Relaxed structures: P4/nmm ThOS(001) on F-43m AlAs(100)

2 cells of ThOS(001) on 2 of AlAs(100), with [1-10] along [001]; the film is strained by +1.0% and +1.0% in the plane and −0.9% along its normal. The learned potential PET-MAD placed the film on the substrate, for up to three pairs of terminations. DFT then relaxed up to 6 Å on each side of the interface, with the rest of the substrate held and the rest of the film rigid, and the same atoms of each slab alone.

The interface (14 Al, 14 As, 16 O, 16 S and 16 Th atoms), relaxed in r2SCAN+rVV10:
76
Lattice="4.0073 4.0073 0 -4.0073 4.0073 0 0 0 57.6" pbc="T T F"
As -2.002 3.728 6.713
As 2.004 4.293 6.715
Al 2.007 2.007 6.891
Al -4.006 4.005 8.185
Al 0 4.005 8.185
As 0.015 2 9.635
As -0.015 6.009 9.634
Al -2.004 2.004 11.047
Al 2.004 2.004 11.047
As -2.004 4.007 12.464
As 2.004 4.007 12.464
Al 0 0 13.881
Al 0 4.007 13.881
As 0 2.004 15.298
As 0 6.011 15.298
Al -2.004 2.004 16.715
Al 2.004 2.004 16.715
As -2.004 4.007 18.131
As 2.004 4.007 18.131
Al 0 4.007 19.537
Al 0 0 19.558
As 0 2.02 20.963
As 0 5.994 20.962
Al -2.004 2.004 22.396
Al 2.004 2.004 22.396
As -2.284 4.008 23.817
As 2.284 4.008 23.817
Al 0 4.009 24.334
S 0 2.176 25.976
S 0 5.843 25.976
Th -2.005 4.01 27.087
Th 2.004 4.01 27.087
O 0 0.003 28.356
O -2.004 2.006 28.416
O 2.004 2.006 28.416
O 0 4.01 28.465
Th 0 2.015 29.746
Th 0 6.005 29.746
S -2.004 4.01 30.817
S 2.003 4.01 30.817
S 0 2.007 32.684
S 0 6.014 32.684
Th -2.004 4.01 33.763
Th 2.003 4.01 33.763
O 0 0.003 35.099
O -2.004 2.006 35.096
O 2.004 2.006 35.096
O 0 4.01 35.099
Th 0 2.006 36.432
Th 0 6.013 36.432
S -2.004 4.01 37.511
S 2.003 4.01 37.511
S 0 2.007 39.378
S 0 6.014 39.378
Th -2.004 4.01 40.457
Th 2.003 4.01 40.457
O 0 0.003 41.794
O -2.004 2.006 41.79
O 2.004 2.006 41.79
O 0 4.01 41.794
Th 0 2.006 43.126
Th 0 6.013 43.126
S -2.004 4.01 44.205
S 2.003 4.01 44.205
S 0 2.007 46.073
S 0 6.014 46.073
Th -2.004 4.011 47.148
Th 2.003 4.011 47.148
O 0.002 0.002 48.471
O -2.001 2.007 48.47
O 2.006 2.007 48.47
O 0.002 4.01 48.471
Th -0.002 2.005 49.78
Th -0.002 6.012 49.78
S -2.01 4.013 50.897
S 1.997 4.013 50.897

The strained slab of P4/nmm ThOS(001) alone (16 O, 16 S and 16 Th atoms), relaxed in r2SCAN+rVV10:
48
Lattice="4.0073 4.0073 0 -4.0073 4.0073 0 0 0 38.4" pbc="T T F"
S -0.001 2.009 6.708
S -0.001 6.016 6.708
Th -2.005 4.011 7.845
Th 2.003 4.011 7.845
O 0 0.004 9.176
O -2.004 2.008 9.176
O 2.003 2.008 9.176
O 0 4.012 9.176
Th 0 2.008 10.499
Th 0 6.016 10.499
S -2.004 4.012 11.571
S 2.004 4.012 11.571
S 0 2.009 13.438
S 0 6.016 13.438
Th -2.004 4.012 14.517
Th 2.004 4.012 14.517
O 0 0.004 15.854
O -2.004 2.008 15.85
O 2.004 2.008 15.85
O 0 4.012 15.854
Th 0 2.008 17.186
Th 0 6.015 17.186
S -2.004 4.012 18.266
S 2.004 4.012 18.266
S 0 2.009 20.133
S 0 6.016 20.133
Th -2.004 4.012 21.212
Th 2.004 4.012 21.212
O 0 0.004 22.548
O -2.004 2.008 22.545
O 2.004 2.008 22.545
O 0 4.012 22.548
Th 0 2.008 23.881
Th 0 6.015 23.881
S -2.004 4.012 24.96
S 2.004 4.012 24.96
S 0 2.009 26.827
S 0 6.016 26.827
Th -2.004 4.013 27.902
Th 2.004 4.013 27.902
O 0.002 0.004 29.226
O -2.001 2.009 29.224
O 2.006 2.009 29.224
O 0.002 4.011 29.226
Th -0.002 2.006 30.535
Th -0.002 6.014 30.535
S -2.01 4.015 31.651
S 1.998 4.015 31.651

The interface (14 Al, 14 As, 16 O, 16 S and 16 Th atoms), relaxed in r2SCAN+rVV10:
76
Lattice="4.0073 4.0073 0 -4.0073 4.0073 0 0 0 60.48" pbc="T T F"
As -2.001 3.984 7.293
Al -3.483 4.006 9.086
Al -0.526 4.009 9.09
As 0.004 2.005 10.402
As 0 6.012 10.405
Al 2.004 2.027 11.833
Al 2.005 5.987 11.831
As -2.004 4.007 13.242
As 2.004 4.007 13.242
Al 0 0 14.659
Al 0 4.007 14.659
As 0 2.004 16.076
As 0 6.011 16.076
Al -2.004 2.004 17.493
Al 2.004 2.004 17.493
As -2.004 4.007 18.91
As 2.004 4.007 18.91
Al 0 0 20.326
Al 0 4.007 20.326
As -0.001 2.003 21.696
As -0.001 6.011 21.769
Al -1.948 2.003 23.157
Al 1.945 2.003 23.157
As -2.004 4.007 24.564
As 2 4.007 24.563
Al -0.002 4.725 25.766
Al -0.002 7.306 25.765
As -0.01 1.996 27.235
S -0.009 4.344 28.126
S -0.009 7.673 28.13
Th -1.97 2 29.434
Th 1.951 2 29.433
O -0.009 2 30.703
O -2.012 4.004 30.74
O 1.994 4.003 30.74
O -0.009 6.007 30.762
Th -0.01 4.024 32.099
Th -0.01 7.99 32.099
S 1.994 2 33.145
S 1.994 6.007 33.145
S -0.009 4.004 35.012
S 3.998 4.004 35.012
Th 1.994 2 36.091
Th 1.994 6.007 36.091
O -0.009 2 37.428
O -2.013 4.003 37.424
O 1.994 4.003 37.424
O -0.009 6.007 37.428
Th -0.009 4.003 38.76
Th 3.998 4.003 38.76
S 1.994 2 39.84
S 1.994 6.007 39.84
S -0.009 4.004 41.707
S 3.998 4.004 41.707
Th 1.994 2 42.785
Th 1.994 6.007 42.785
O -0.009 2 44.122
O -2.013 4.003 44.119
O 1.994 4.003 44.119
O -0.009 6.007 44.122
Th -0.009 4.003 45.455
Th 3.998 4.003 45.455
S 1.994 2 46.534
S 1.994 6.007 46.534
S -0.009 4.004 48.401
S 3.998 4.004 48.401
Th 1.994 2.001 49.476
Th 1.994 6.008 49.476
O -0.008 2 50.8
O -2.011 4.004 50.798
O 1.997 4.004 50.798
O -0.007 6.007 50.8
Th -0.012 4.002 52.108
Th 3.996 4.002 52.108
S 1.988 2.003 53.225
S 1.988 6.011 53.225
